Relaxed point defects in InSiAsGe (Cc)

Each is one defect in a periodic cell, named by the atoms that it adds and removes. Nearby atoms may have rearranged, and its site needn't be the most stable one. Unless it was free, the lattice is the bulk crystal's, which may come from another functional.

One interstitial In atom (As12Ge12In13Si12, charge +2, atomic moments summing to 0.6 μB), relaxed in r2SCAN:
49
Lattice="4.1457 8.2998 -5.6933 -4.1457 8.2998 5.6933 8.302 4.1499 5.707" pbc="T T T"
As 4.256 7.387 -1.399
Ge 3.949 11.294 -1.361
As 8.671 11.552 -1.246
In 4.085 5.112 -0.003
Si 4.118 9.323 -0.004
In 4.081 13.516 0.037
Si 8.314 13.561 0.005
In 8.228 9.227 0.056
In 0.165 2.953 1.435
Ge 1.9 5.353 1.423
As 2.196 9.191 1.431
Ge 6.032 9.529 1.406
As 6.365 13.372 1.408
Ge 1.874 13.638 1.423
As 2.202 17.495 1.435
Ge 10.196 13.677 1.471
In 6.117 7.318 2.787
Si 6.18 11.443 2.805
In 1.996 11.45 2.839
Si 2.023 15.552 2.832
In 6.127 15.616 2.834
Si 2.044 7.272 2.853
In 10.334 11.457 2.865
Si 10.262 15.634 2.913
In 2.294 3.238 3.192
Ge 3.977 7.128 4.241
As 8.403 7.422 4.191
Ge -0.184 11.259 4.245
Ge 8.106 11.347 4.204
As 4.26 11.571 4.244
Ge 3.954 15.417 4.236
As 0.106 7.412 4.262
As 8.34 15.671 4.326
In 8.19 4.884 5.459
In 4.04 9.322 5.645
Si 8.271 9.429 5.596
Si 4.125 13.502 5.638
Si -0.037 9.352 5.651
In 8.237 13.43 5.741
Si 8.265 17.595 5.699
As 6.304 9.258 7.078
Ge 1.868 9.476 7.078
As 2.214 13.355 7.091
Ge 6.022 13.689 7.083
As 6.351 17.513 7.136
Si 2.08 11.402 8.442
In 6.226 11.514 8.476
Si 6.23 15.572 8.507
Ge 4.019 11.031 9.772

In in place of one As atom (As11Ge12In13Si12, charge -2), loosely relaxed in r2SCAN:
48
Lattice="4.1457 8.2998 -5.6933 -4.1457 8.2998 5.6933 8.302 4.1499 5.707" pbc="T T T"
Si 2.073 11.422 -2.836
As 4.251 7.341 -1.351
Ge 3.985 11.308 -1.403
As 8.429 11.594 -1.39
In 4.084 5.078 0.038
Si 0.028 5.212 -0.032
In 8.222 9.294 -0.032
Si 4.136 9.352 -0.045
In 4.055 13.482 0.029
Si 8.299 13.518 0.015
In -0.043 1.044 0.07
Ge 1.913 5.328 1.443
As 2.237 9.178 1.396
Ge 6.043 9.499 1.404
As 6.344 13.354 1.423
Ge 1.881 13.618 1.439
Ge 10.19 13.687 1.429
In 2.282 17.451 1.46
In 2.024 3.148 2.844
Si 2.109 7.241 2.786
In 6.181 7.304 2.825
Si -2.062 11.418 2.844
In 2.042 11.428 2.781
Si 6.22 11.413 2.826
In 10.341 11.476 2.84
In 6.115 15.619 2.846
In -2.111 7.279 2.936
Si 2.038 15.458 2.935
As 0.223 7.387 4.237
Ge -0.095 11.254 4.217
Ge 4.006 7.122 4.258
As 8.424 7.427 4.26
Ge 8.146 11.285 4.258
As 4.293 11.529 4.273
Ge 3.968 15.334 4.325
As 8.401 15.73 4.275
Si 0.071 9.322 5.586
In 4.15 9.286 5.734
Si 4.208 13.442 5.733
In 8.247 13.467 5.704
Si 8.283 17.664 5.691
As 6.41 9.207 7.141
Ge 1.936 9.493 7.075
As 2.24 13.316 7.127
As 6.344 17.495 7.116
Ge 6.102 13.605 7.189
Si 2.066 11.381 8.534
Ge 3.947 11.31 10.003

In in place of one As atom (As11Ge12In13Si12, charge -1, atomic moments summing to 0.6 μB), loosely relaxed in r2SCAN:
48
Lattice="4.1457 8.2998 -5.6933 -4.1457 8.2998 5.6933 8.302 4.1499 5.707" pbc="T T T"
Ge 3.929 11.267 -1.398
As 8.402 11.543 -1.427
As 4.248 7.345 -1.343
In 4.108 5.076 0.029
Si 4.129 9.332 -0.018
In 8.239 9.285 0.008
In 4.087 13.474 0.013
Si 8.265 13.488 -0.012
Ge 1.923 5.324 1.411
As 2.222 9.18 1.407
Ge 6.043 9.503 1.412
As 6.343 13.353 1.432
Ge 1.915 13.686 1.426
Ge 10.153 13.66 1.416
In 2.256 17.388 1.386
Si 2.109 7.234 2.793
In 6.171 7.303 2.817
Si -2.059 11.419 2.843
Si 6.222 11.41 2.835
In 2.06 11.457 2.779
In 10.339 11.47 2.845
In 6.121 15.626 2.848
In 1.943 3.17 2.865
In -2.105 7.28 2.926
Si 10.338 15.563 2.851
Si 2.075 15.487 3.016
As 0.225 7.379 4.238
As 8.416 7.447 4.24
Ge -0.089 11.268 4.205
Ge 4.006 7.105 4.255
Ge 8.149 11.295 4.261
As 4.295 11.523 4.279
As 8.402 15.743 4.285
Ge 4.012 15.331 4.366
Si 0.112 9.334 5.581
In 8.21 5.247 5.75
In 4.161 9.272 5.722
Si 8.323 9.367 5.667
Si 4.215 13.425 5.748
In 8.244 13.474 5.704
Si 8.296 17.682 5.704
As 6.409 9.202 7.141
Ge 1.967 9.496 7.083
As 2.243 13.32 7.126
As 6.366 17.5 7.131
Ge 6.107 13.607 7.193
Si 2.075 11.39 8.533
Ge 3.962 11.321 10.007

In in place of one Ge atom (As12Ge11In13Si12, charge -1), loosely relaxed in r2SCAN:
48
Lattice="4.1457 8.2998 -5.6933 -4.1457 8.2998 5.6933 8.302 4.1499 5.707" pbc="T T T"
Si 2.09 11.414 -2.843
As 4.293 7.376 -1.415
Ge 4.015 11.254 -1.421
As 8.437 11.607 -1.366
In 4.15 5.103 0.019
Si 0.048 5.187 -0.023
Si 4.163 9.324 -0.018
In 8.243 9.308 -0.021
In 4.097 13.441 0.018
Si 8.279 13.527 0.014
Ge 1.959 5.335 1.411
As 2.239 9.174 1.429
Ge 6.073 9.492 1.418
As 6.366 13.324 1.445
Ge 1.91 13.632 1.439
As 2.202 17.498 1.43
Ge 10.19 13.66 1.451
Si 2.084 7.238 2.838
In 6.17 7.319 2.844
Si 6.231 11.402 2.825
Si 2.086 15.558 2.838
In 2.058 3.157 2.856
In 2.025 11.433 2.862
In 10.324 11.458 2.861
In 6.204 15.539 2.872
As 0.087 7.35 4.203
Ge -0.199 11.246 4.227
Ge 4.003 7.122 4.261
As 8.434 7.403 4.278
Ge 8.143 11.263 4.28
As 4.312 11.554 4.257
Ge 4.006 15.403 4.271
As 8.466 15.694 4.32
Si -0.083 9.296 5.579
In 4.173 9.301 5.691
In 8.267 13.441 5.731
Si 4.153 13.491 5.674
Si 8.311 17.656 5.689
In 8.246 5.171 5.763
As 6.424 9.164 7.099
In 1.888 9.52 7.119
As 2.257 13.38 7.146
Ge 6.061 13.646 7.113
As 6.359 17.517 7.102
In 6.134 11.422 8.499
Si 6.204 15.582 8.504
Si 2.075 11.506 8.619
Ge 4.011 11.313 10.01

As in place of one Ge atom (As25Ge23In24Si24, charge +1), relaxed in r2SCAN:
96
Lattice="-12.4513 0 -5.7115 0.0071 -8.2998 11.3957 0.0071 8.2998 11.3957" pbc="T T T"
Si -10.386 -1.053 -2.859
Ge -8.476 -1.185 -1.422
As -12.312 -0.889 -1.432
In -8.35 1.003 0.006
Si -4.148 1.041 0.005
As -10.227 -3.263 1.422
Ge -6.373 -2.949 1.414
As -6.083 0.886 1.426
Ge -10.534 1.198 1.419
Ge -2.219 1.194 1.423
Si -10.366 -5.201 2.847
In -10.421 -1 2.835
Si -6.224 -1.046 2.849
In -2.119 -1.002 2.842
Si -10.376 3.106 2.845
In -6.27 3.149 2.842
Ge -8.429 -5.333 4.266
As -12.301 -5.034 4.266
Ge -4.301 -1.197 4.267
As -8.159 -0.883 4.266
Ge -8.451 2.944 4.261
Ge -0.154 2.953 4.275
As -12.31 3.26 4.265
As -4.009 3.256 4.271
In -0.04 -3.153 5.694
In -8.361 -3.135 5.682
Si -4.139 -3.098 5.701
Si -8.297 1.044 5.695
In -4.193 0.997 5.692
Si 0.004 1.045 5.701
In -8.361 5.135 5.684
Si -4.136 5.182 5.699
As -10.223 -7.41 7.128
As -6.372 -7.107 7.119
As -6.088 -3.267 7.106
Ge -10.534 -2.946 7.112
Ge -2.219 -2.944 7.12
As -10.233 0.888 7.117
As -1.932 0.889 7.123
Ge -6.375 1.194 7.114
As -6.085 5.024 7.102
Ge -10.533 5.34 7.113
Ge -2.217 5.34 7.12
In -10.429 -5.139 8.527
In -2.101 -5.134 8.536
Si -10.374 -1.041 8.541
In -6.269 -1 8.545
Si -2.07 -1.039 8.549
In -10.416 3.146 8.533
In -2.115 3.148 8.541
Si -6.214 -5.172 8.552
Si -6.223 3.1 8.55
In -6.266 7.231 8.589
Ge -4.282 -5.365 9.956
As -8.161 -5.055 9.955
Ge -8.45 -1.201 9.959
Ge -0.149 -1.194 9.971
As -12.306 -0.891 9.964
As -4.005 -0.888 9.966
Ge -4.296 2.948 9.963
As -8.158 3.259 9.967
Ge -0.144 7.098 9.975
As -3.995 7.416 9.965
In -0.036 -7.298 11.379
Si -8.285 -3.107 11.382
In -4.201 -3.15 11.373
Si 0.001 -3.099 11.398
In -8.345 0.995 11.38
Si -4.144 1.042 11.393
In -0.042 1 11.393
In -4.191 5.141 11.384
Si -8.286 5.189 11.389
Si 0 5.188 11.402
As -10.218 -3.265 12.814
As -1.941 -3.269 12.815
Ge -6.371 -2.963 12.811
As -6.081 0.883 12.814
Ge -10.521 1.194 12.812
Ge -2.224 1.192 12.816
As -1.937 5.035 12.828
Si -2.068 -5.195 14.246
In -10.409 -0.998 14.232
Si -6.22 -1.047 14.232
In -2.106 -1.003 14.231
In -6.259 3.148 14.213
Si -2.069 3.095 14.249
Ge -4.3 -1.227 15.652
As -8.137 -0.893 15.679
Ge -0.144 2.954 15.669
As -4.015 3.272 15.672
In -4.123 0.981 17.024
In -0.029 -3.149 17.09
Si -8.306 1.046 17.08
Si 0.011 1.046 17.092
As -1.919 0.893 18.535
Si -2.055 -1.052 19.939

Ge in place of one As atom (As23Ge25In24Si24, charge -1), relaxed in r2SCAN:
96
Lattice="-12.4513 0 -5.7115 0.0071 -8.2998 11.3957 0.0071 8.2998 11.3957" pbc="T T T"
Si -10.378 -1.026 -2.853
Ge -8.466 -1.222 -1.429
As -12.31 -0.902 -1.418
In -8.354 0.995 -0.034
Si -4.156 1.046 0.007
As -10.228 -3.269 1.423
Ge -6.361 -2.956 1.421
As -6.099 0.884 1.422
Ge -10.528 1.196 1.405
Ge -2.222 1.202 1.398
In -10.415 -0.997 2.828
Si -6.223 -1.045 2.849
In -2.106 -0.983 2.84
Si -10.37 3.103 2.838
In -6.269 3.147 2.839
Si -10.368 -5.197 2.854
Ge -8.435 -5.365 4.263
As -12.312 -5.048 4.263
Ge -4.293 -1.197 4.262
As -8.157 -0.897 4.274
Ge -8.45 2.958 4.268
Ge -0.129 2.961 4.261
As -12.304 3.266 4.263
As -4.007 3.261 4.269
In -12.433 -7.303 5.733
In -8.362 -3.168 5.688
Si -12.435 -3.112 5.684
Si -4.148 -3.103 5.696
In -0.047 -3.149 5.704
Si -8.293 1.044 5.689
In -4.192 1 5.686
Si 0.001 1.05 5.69
Si -12.433 5.205 5.686
In -8.356 5.163 5.684
Si -4.149 5.192 5.695
Ge -10.228 -7.422 7.116
Ge -6.369 -7.102 7.103
As -6.086 -3.269 7.119
Ge -10.532 -2.971 7.135
Ge -2.232 -2.96 7.125
As -10.227 0.883 7.118
As -1.93 0.888 7.125
Ge -6.371 1.194 7.116
As -6.087 5.04 7.121
Ge -10.524 5.35 7.13
Ge -2.23 5.349 7.117
In -10.395 -5.214 8.479
Si -6.223 -5.202 8.549
In -2.113 -5.153 8.545
Si -10.365 -1.053 8.534
In -6.264 -1.004 8.532
Si -2.068 -1.047 8.547
In -10.411 3.148 8.519
Si -6.218 3.106 8.544
In -2.112 3.153 8.537
In -6.28 7.31 8.54
Ge -4.296 -5.354 9.964
As -8.159 -5.026 9.969
Ge -8.443 -1.203 9.962
Ge -0.143 -1.2 9.97
As -12.296 -0.89 9.963
As -4.001 -0.888 9.97
Ge -4.292 2.954 9.965
As -8.151 3.257 9.97
Ge -0.165 7.123 9.983
As -4.01 7.417 9.97
In -4.183 -3.157 11.382
Si -8.278 -3.107 11.398
Si -12.431 1.043 11.388
In -8.339 0.993 11.383
Si -4.136 1.046 11.394
In -0.037 1.001 11.386
Si -8.277 5.189 11.401
In -4.181 5.156 11.384
As -10.223 -3.257 12.819
As -1.923 -3.266 12.822
Ge -6.355 -2.955 12.814
As -6.071 0.886 12.817
Ge -10.513 1.193 12.818
Ge -2.215 1.197 12.82
As -1.92 5.041 12.825
Si -2.058 -5.204 14.246
Si -6.207 -1.05 14.239
In -2.106 -1.004 14.237
Si -2.06 3.108 14.249
In -6.26 3.153 14.233
In -10.413 -0.999 14.254
Ge -4.286 -1.195 15.666
As -8.13 -0.881 15.656
Ge -0.133 2.953 15.672
As -3.996 3.259 15.67
In -0.039 -3.158 17.091
Si -8.306 1.034 17.102
In -4.177 1 17.097
As -1.914 0.883 18.523
Si -2.067 -1.051 19.946

Si in place of one As atom (As23Ge24In24Si25, charge -1), relaxed in r2SCAN:
96
Lattice="-12.4513 0 -5.7115 0.0071 -8.2998 11.3957 0.0071 8.2998 11.3957" pbc="T T T"
Si -10.37 -1.001 -2.873
Ge -8.465 -1.213 -1.435
As -12.301 -0.892 -1.429
In -8.347 1.001 -0.035
Si -4.146 1.047 0.004
Si -12.446 1.054 -0.024
As -10.229 -3.268 1.423
Ge -6.365 -2.957 1.42
As -6.089 0.885 1.42
Ge -10.524 1.197 1.404
Ge -2.209 1.202 1.394
In -10.413 -0.996 2.828
Si -6.22 -1.045 2.847
In -2.104 -0.98 2.838
Si -10.369 3.103 2.837
In -6.266 3.148 2.839
Si -10.37 -5.195 2.855
Ge -8.441 -5.368 4.271
As -12.31 -5.054 4.27
Ge -4.289 -1.197 4.261
As -8.154 -0.896 4.273
Ge -8.448 2.956 4.267
Ge -0.119 2.962 4.251
As -12.302 3.266 4.264
As -4.003 3.262 4.269
In -8.363 -3.165 5.689
Si -12.433 -3.113 5.684
Si -4.145 -3.103 5.696
In -0.043 -3.142 5.695
Si -8.292 1.043 5.689
In -4.19 1.001 5.685
Si -12.431 5.207 5.683
In -8.354 5.161 5.682
Si -4.147 5.194 5.695
In -12.401 -7.307 5.754
Si -10.216 -7.435 7.112
Ge -6.378 -7.101 7.106
As -6.085 -3.267 7.119
Ge -10.532 -2.979 7.14
Ge -2.225 -2.958 7.122
As -10.226 0.882 7.118
As -1.927 0.89 7.123
Ge -6.369 1.195 7.115
As -6.085 5.041 7.121
Ge -10.522 5.357 7.129
Ge -2.225 5.35 7.116
In -10.391 -5.248 8.451
In -2.109 -5.151 8.547
Si -10.366 -1.055 8.535
In -6.264 -1.003 8.532
Si -2.065 -1.045 8.546
Si -6.218 3.106 8.543
In -10.41 3.152 8.518
In -2.11 3.154 8.537
In -6.275 7.311 8.541
Si -6.223 -5.201 8.55
Ge -4.295 -5.351 9.964
As -8.163 -5.025 9.961
Ge -8.443 -1.201 9.962
Ge -0.141 -1.2 9.97
As -12.297 -0.888 9.964
As -4 -0.887 9.969
Ge -4.291 2.955 9.964
As -8.151 3.259 9.969
Ge -0.162 7.13 9.986
As -4.006 7.416 9.97
In -4.183 -3.154 11.384
Si -8.281 -3.108 11.395
Si -12.433 1.046 11.388
In -8.341 0.996 11.383
Si -4.137 1.047 11.393
In -0.037 1 11.386
Si -8.281 5.194 11.396
In -4.181 5.155 11.386
As -10.223 -3.256 12.818
As -1.923 -3.264 12.822
Ge -6.359 -2.954 12.814
As -6.072 0.888 12.817
Ge -10.515 1.194 12.818
Ge -2.215 1.198 12.82
As -1.918 5.042 12.823
Si -2.055 -5.204 14.244
Si -6.212 -1.047 14.241
In -2.107 -1.002 14.237
Si -2.06 3.109 14.248
In -6.266 3.153 14.238
In -10.414 -0.998 14.253
Ge -4.288 -1.194 15.665
As -8.135 -0.879 15.661
Ge -0.133 2.955 15.671
As -3.997 3.261 15.668
In -0.036 -3.16 17.086
Si -8.328 1.03 17.12
In -4.185 1.002 17.095
As -1.919 0.886 18.521
Si -2.063 -1.048 19.946

In in place of one Si atom (As24Ge24In25Si23, charge -1), relaxed in r2SCAN:
96
Lattice="-12.4513 0 -5.7115 0.0071 -8.2998 11.3957 0.0071 8.2998 11.3957" pbc="T T T"
Si -10.442 -1.038 -2.812
Ge -8.466 -1.188 -1.455
As -12.361 -0.902 -1.391
In -8.358 0.999 -0.017
Si -4.158 1.05 0.024
As -10.266 -3.227 1.36
Ge -6.362 -2.922 1.368
As -6.102 0.892 1.434
Ge -10.536 1.195 1.42
Ge -2.25 1.21 1.433
Si -10.374 -5.134 2.791
In -10.414 -1.001 2.833
Si -6.225 -1.048 2.844
In -2.131 -0.989 2.841
Si -10.375 3.106 2.841
In -6.276 3.156 2.844
Ge -8.455 -5.223 4.139
As -12.287 -5.043 4.262
Ge -4.305 -1.207 4.272
As -8.156 -0.88 4.267
Ge -8.456 2.944 4.269
Ge -0.178 2.967 4.311
As -12.306 3.27 4.27
As -4.016 3.268 4.287
In -0.085 -3.159 5.686
Si -12.426 -3.113 5.689
In -8.341 -3.142 5.656
Si -4.153 -3.12 5.699
Si -8.292 1.044 5.681
In -4.2 0.996 5.69
Si -0.014 1.048 5.719
In -8.342 5.13 5.674
Si -12.432 5.208 5.691
Si -4.152 5.206 5.706
As -6.086 -3.285 7.12
Ge -10.504 -2.975 7.112
Ge -2.24 -2.974 7.134
As -10.221 0.881 7.117
As -1.945 0.887 7.141
Ge -6.379 1.195 7.12
As -6.086 5.05 7.133
Ge -10.513 5.369 7.118
Ge -2.236 5.362 7.14
As -10.376 -7.426 7.229
Ge -6.224 -7.093 7.228
In -2.091 -5.174 8.542
Si -10.359 -1.061 8.533
Si -2.065 -1.057 8.549
In -6.262 -1.016 8.524
Si -6.219 3.11 8.544
In -10.41 3.161 8.519
In -2.117 3.158 8.548
In -10.444 -5.155 8.566
Si -6.148 -5.188 8.595
In -6.224 7.307 8.583
Ge -4.238 -5.336 10.003
As -8.139 -5.049 9.953
Ge -8.436 -1.202 9.96
Ge -0.141 -1.202 9.976
As -12.289 -0.886 9.961
As -3.997 -0.896 9.965
Ge -4.298 2.945 9.971
As -8.153 3.264 9.964
Ge -0.118 7.114 9.964
As -3.959 7.416 10.009
In -0.066 -7.303 11.413
In -4.127 -3.153 11.39
Si -8.274 -3.125 11.373
Si -12.396 1.048 11.381
In -8.324 0.998 11.381
Si -4.143 1.032 11.391
In -0.035 1.001 11.39
Si -8.295 5.215 11.369
In -4.162 5.152 11.38
As -10.228 -3.288 12.777
As -1.898 -3.252 12.849
Ge -6.325 -2.991 12.76
As -6.067 0.864 12.82
Ge -10.494 1.208 12.814
Ge -2.218 1.194 12.811
As -1.916 5.037 12.833
Si -6.206 -1.114 14.201
In -10.391 -1.026 14.192
Si -2.068 3.098 14.247
In -6.255 3.178 14.167
Si -2.072 -5.191 14.264
In -2.11 -0.99 14.255
As -8.133 -1.036 15.546
Ge -4.303 -1.194 15.662
Ge -0.139 2.945 15.658
As -4.011 3.254 15.653
In -0.062 -3.14 17.101
In -4.147 0.997 17.104
In -8.258 1.064 17.093
As -1.874 0.88 18.503
Si -2.044 -1.028 19.954
